Relaxed structures: Pbca PdSe2(001) on P63/mmc WSe2(0001)

3 cells of PdSe2(001) on 10 of WSe2(0001), with [010] along [1-100]; the film is strained by −3.2% and −4.8% in the plane and +8.5% along its normal. The learned potential PET-MAD placed the film on the substrate, for up to three pairs of terminations. DFT then relaxed up to 6 Å on each side of the interface, with the rest of the substrate held and the rest of the film rigid, and the same atoms of each slab alone.

The interface (36 Pd, 152 Se and 40 W atoms), relaxed in r2SCAN+rVV10:
228
Lattice="0 5.7146 0 -16.4966 0 0 0 0 64" pbc="T T F"
Se -14.841 0.946 7.537
Se -11.541 0.946 7.537
Se -8.242 0.946 7.537
Se -4.942 0.946 7.537
Se -1.643 0.946 7.537
Se -16.49 3.803 7.537
Se -13.191 3.803 7.537
Se -9.892 3.803 7.537
Se -6.592 3.803 7.537
Se -3.293 3.803 7.537
W -16.493 1.898 9.201
W -13.194 1.898 9.201
W -9.894 1.898 9.201
W -6.595 1.898 9.201
W -3.296 1.898 9.201
W -14.843 4.755 9.201
W -11.544 4.755 9.201
W -8.245 4.755 9.201
W -4.945 4.755 9.201
W -1.646 4.755 9.201
Se -14.843 0.945 10.861
Se -11.544 0.945 10.861
Se -8.245 0.945 10.861
Se -4.945 0.945 10.861
Se -1.646 0.945 10.861
Se -16.493 3.803 10.861
Se -13.193 3.803 10.861
Se -9.894 3.803 10.861
Se -6.595 3.803 10.861
Se -3.296 3.803 10.861
Se -13.197 1.905 14.177
Se -9.898 1.905 14.177
Se -6.599 1.905 14.177
Se -3.299 1.905 14.177
Se 0 1.905 14.177
Se -14.847 4.762 14.177
Se -11.548 4.762 14.177
Se -8.248 4.762 14.177
Se -4.949 4.762 14.177
Se -1.65 4.762 14.177
W -14.847 0.952 15.844
W -11.548 0.952 15.844
W -8.248 0.952 15.844
W -4.949 0.952 15.844
W -1.65 0.952 15.844
W -13.197 3.81 15.844
W -9.898 3.81 15.844
W -6.599 3.81 15.844
W -3.299 3.81 15.844
W 0 3.81 15.844
Se -13.197 1.905 17.51
Se -9.898 1.905 17.51
Se -6.599 1.905 17.51
Se -3.299 1.905 17.51
Se 0 1.905 17.51
Se -14.847 4.762 17.51
Se -11.548 4.762 17.51
Se -8.248 4.762 17.51
Se -4.949 4.762 17.51
Se -1.65 4.762 17.51
Se -14.847 0.952 20.719
Se -11.548 0.952 20.719
Se -8.248 0.952 20.719
Se -4.949 0.952 20.719
Se -1.65 0.952 20.719
Se -13.197 3.81 20.719
Se -9.898 3.81 20.719
Se -6.599 3.81 20.719
Se -3.299 3.81 20.719
Se 0 3.81 20.719
W -13.197 1.905 22.385
W -9.898 1.905 22.385
W -6.599 1.905 22.385
W -3.299 1.905 22.385
W 0 1.905 22.385
W -14.847 4.762 22.385
W -11.548 4.762 22.385
W -8.248 4.762 22.385
W -4.949 4.762 22.385
W -1.65 4.762 22.385
Se -14.847 0.952 24.051
Se -11.548 0.952 24.051
Se -8.248 0.952 24.051
Se -4.949 0.952 24.051
Se -1.65 0.952 24.051
Se -13.197 3.81 24.051
Se -9.898 3.81 24.051
Se -6.599 3.81 24.051
Se -3.299 3.81 24.051
Se 0 3.81 24.051
Se -13.223 1.911 27.335
Se -9.922 1.918 27.335
Se -6.625 1.917 27.337
Se -3.325 1.916 27.331
Se -0.025 1.923 27.337
Se -14.872 4.775 27.332
Se -11.572 4.77 27.337
Se -8.275 4.777 27.337
Se -4.974 4.77 27.334
Se -1.674 4.78 27.336
W -14.875 0.96 29.002
W -11.567 0.962 29.001
W -8.277 0.966 29.004
W -4.972 0.96 28.999
W -1.676 0.973 29.003
W -13.227 3.817 28.999
W -9.92 3.819 29.004
W -6.627 3.823 29.003
W -3.322 3.817 29
W -0.022 3.83 29.003
Se -13.222 1.905 30.657
Se -9.922 1.919 30.678
Se -6.62 1.915 30.66
Se -3.332 1.911 30.671
Se -0.024 1.931 30.667
Se -14.868 4.771 30.677
Se -11.579 4.766 30.657
Se -8.276 4.782 30.675
Se -4.97 4.763 30.66
Se -1.675 4.785 30.663
Se -11.211 0.202 33.81
Se -5.733 0.187 33.809
Se -0.226 0.163 33.783
Se -7.386 3.046 33.797
Se -1.867 3.02 33.789
Se -12.87 3.059 33.817
Pd -13.413 0.847 34.636
Pd -7.917 0.85 34.647
Pd -2.416 0.824 34.616
Pd -16.18 3.686 34.624
Pd -5.185 3.693 34.623
Pd -10.681 3.714 34.654
Se -15.62 1.483 35.431
Se -4.61 1.493 35.444
Se -2.982 4.337 35.427
Se -10.117 1.51 35.468
Se -13.987 4.361 35.458
Se -8.474 4.359 35.458
Se -12.877 1.597 37.983
Se -7.376 1.597 37.984
Se -1.878 1.596 37.983
Se -11.238 4.454 37.983
Se -5.737 4.454 37.983
Se -0.24 4.454 37.983
Pd -16.182 0.942 38.807
Pd -10.684 0.942 38.807
Pd -5.185 0.942 38.807
Pd -13.43 3.8 38.805
Pd -7.931 3.8 38.805
Pd -2.432 3.8 38.805
Se -13.979 0.291 39.631
Se -8.481 0.291 39.631
Se -2.982 0.291 39.631
Se -15.633 3.149 39.631
Se -10.134 3.149 39.631
Se -4.635 3.149 39.631
Se -11.228 0.296 42.176
Se -5.729 0.296 42.176
Se -0.23 0.296 42.176
Se -12.88 3.152 42.174
Se -7.381 3.152 42.174
Se -1.882 3.152 42.174
Pd -13.427 0.946 43.005
Pd -7.928 0.946 43.005
Pd -2.429 0.946 43.005
Pd -16.179 3.805 43.002
Pd -10.68 3.805 43.002
Pd -5.181 3.805 43.002
Se -15.63 1.599 43.831
Se -10.131 1.599 43.831
Se -4.632 1.599 43.831
Se -13.977 4.454 43.828
Se -8.478 4.454 43.828
Se -2.979 4.454 43.828
Se -12.884 1.592 46.379
Se -7.385 1.592 46.379
Se -1.886 1.592 46.379
Se -11.23 4.452 46.379
Se -5.731 4.452 46.379
Se -0.232 4.452 46.379
Pd -16.182 0.942 47.208
Pd -10.684 0.942 47.208
Pd -5.185 0.942 47.208
Pd -13.43 3.8 47.206
Pd -7.931 3.8 47.206
Pd -2.432 3.8 47.206
Se -13.979 0.291 48.032
Se -8.481 0.291 48.032
Se -2.982 0.291 48.032
Se -15.633 3.149 48.032
Se -10.134 3.149 48.032
Se -4.635 3.149 48.032
Se -11.228 0.296 50.577
Se -5.729 0.296 50.577
Se -0.23 0.296 50.577
Se -12.88 3.152 50.575
Se -7.381 3.152 50.575
Se -1.882 3.152 50.575
Pd -13.427 0.946 51.406
Pd -7.928 0.946 51.406
Pd -2.429 0.946 51.406
Pd -16.179 3.805 51.403
Pd -10.68 3.805 51.403
Pd -5.181 3.805 51.403
Se -15.628 1.589 52.221
Se -10.129 1.589 52.221
Se -4.63 1.589 52.221
Se -13.979 4.445 52.218
Se -8.48 4.445 52.218
Se -2.981 4.445 52.218
Se -12.874 1.531 54.807
Se -7.375 1.531 54.807
Se -1.877 1.531 54.807
Se -11.232 4.391 54.806
Se -5.733 4.391 54.806
Se -0.234 4.391 54.806
Pd -16.168 0.888 55.607
Pd -10.669 0.888 55.607
Pd -5.17 0.888 55.607
Pd -13.437 3.746 55.608
Pd -7.938 3.746 55.608
Pd -2.439 3.746 55.608
Se -13.976 0.237 56.449
Se -8.477 0.237 56.449
Se -2.978 0.237 56.449
Se -15.629 3.095 56.448
Se -10.13 3.095 56.448
Se -4.632 3.095 56.448

The strained slab of Pbca PdSe2(001) alone (36 Pd and 72 Se atoms), relaxed in r2SCAN+rVV10:
108
Lattice="0 5.7146 0 -16.4966 0 0 0 0 35.84" pbc="T T F"
Se -11.24 0.26 6.585
Se -5.74 0.26 6.586
Se -0.242 0.26 6.591
Se -12.881 3.118 6.586
Se -7.381 3.118 6.585
Se -1.882 3.117 6.591
Pd -13.421 0.924 7.442
Pd -7.922 0.924 7.441
Pd -2.424 0.924 7.446
Pd -16.197 3.781 7.446
Pd -10.698 3.781 7.44
Pd -5.2 3.781 7.442
Se -15.63 1.57 8.236
Se -10.133 1.57 8.232
Se -4.636 1.569 8.235
Se -13.985 4.427 8.234
Se -8.488 4.427 8.232
Se -2.991 4.427 8.236
Se -12.879 1.636 10.799
Se -7.38 1.636 10.799
Se -1.881 1.636 10.799
Se -11.239 4.494 10.799
Se -5.74 4.494 10.799
Se -0.241 4.494 10.799
Pd -16.185 0.983 11.625
Pd -10.686 0.983 11.625
Pd -5.187 0.983 11.625
Pd -13.433 3.841 11.623
Pd -7.934 3.841 11.623
Pd -2.435 3.841 11.623
Se -13.982 0.332 12.449
Se -8.483 0.332 12.449
Se -2.984 0.332 12.449
Se -15.636 3.189 12.449
Se -10.137 3.189 12.449
Se -4.638 3.189 12.449
Se -11.23 0.337 14.994
Se -5.731 0.337 14.994
Se -0.232 0.337 14.994
Se -12.882 3.193 14.992
Se -7.383 3.193 14.992
Se -1.884 3.193 14.992
Pd -13.429 0.987 15.823
Pd -7.93 0.987 15.823
Pd -2.431 0.987 15.823
Pd -16.182 3.846 15.821
Pd -10.683 3.846 15.821
Pd -5.184 3.846 15.821
Se -15.633 1.64 16.649
Se -10.134 1.64 16.649
Se -4.635 1.64 16.649
Se -13.979 4.495 16.646
Se -8.48 4.495 16.646
Se -2.981 4.495 16.646
Se -12.886 1.633 19.197
Se -7.388 1.633 19.197
Se -1.889 1.633 19.197
Se -11.232 4.493 19.197
Se -5.733 4.493 19.197
Se -0.234 4.493 19.197
Pd -16.185 0.983 20.026
Pd -10.686 0.983 20.026
Pd -5.187 0.983 20.026
Pd -13.433 3.841 20.024
Pd -7.934 3.841 20.024
Pd -2.435 3.841 20.024
Se -13.982 0.332 20.85
Se -8.483 0.332 20.85
Se -2.984 0.332 20.85
Se -15.636 3.189 20.85
Se -10.137 3.189 20.85
Se -4.638 3.189 20.85
Se -11.23 0.337 23.395
Se -5.731 0.337 23.395
Se -0.232 0.337 23.395
Se -12.882 3.193 23.393
Se -7.383 3.193 23.393
Se -1.884 3.193 23.393
Pd -13.429 0.987 24.224
Pd -7.93 0.987 24.224
Pd -2.431 0.987 24.224
Pd -16.182 3.846 24.221
Pd -10.683 3.846 24.221
Pd -5.184 3.846 24.221
Se -15.63 1.63 25.039
Se -10.132 1.63 25.039
Se -4.633 1.63 25.039
Se -13.981 4.485 25.037
Se -8.482 4.485 25.037
Se -2.983 4.485 25.037
Se -12.877 1.572 27.626
Se -7.378 1.572 27.626
Se -1.879 1.572 27.626
Se -11.234 4.431 27.624
Se -5.735 4.431 27.624
Se -0.237 4.431 27.624
Pd -16.17 0.929 28.425
Pd -10.671 0.929 28.425
Pd -5.172 0.929 28.425
Pd -13.44 3.787 28.426
Pd -7.941 3.787 28.426
Pd -2.442 3.787 28.426
Se -13.979 0.278 29.267
Se -8.48 0.278 29.267
Se -2.981 0.278 29.267
Se -15.632 3.135 29.267
Se -10.133 3.135 29.267
Se -4.634 3.135 29.267
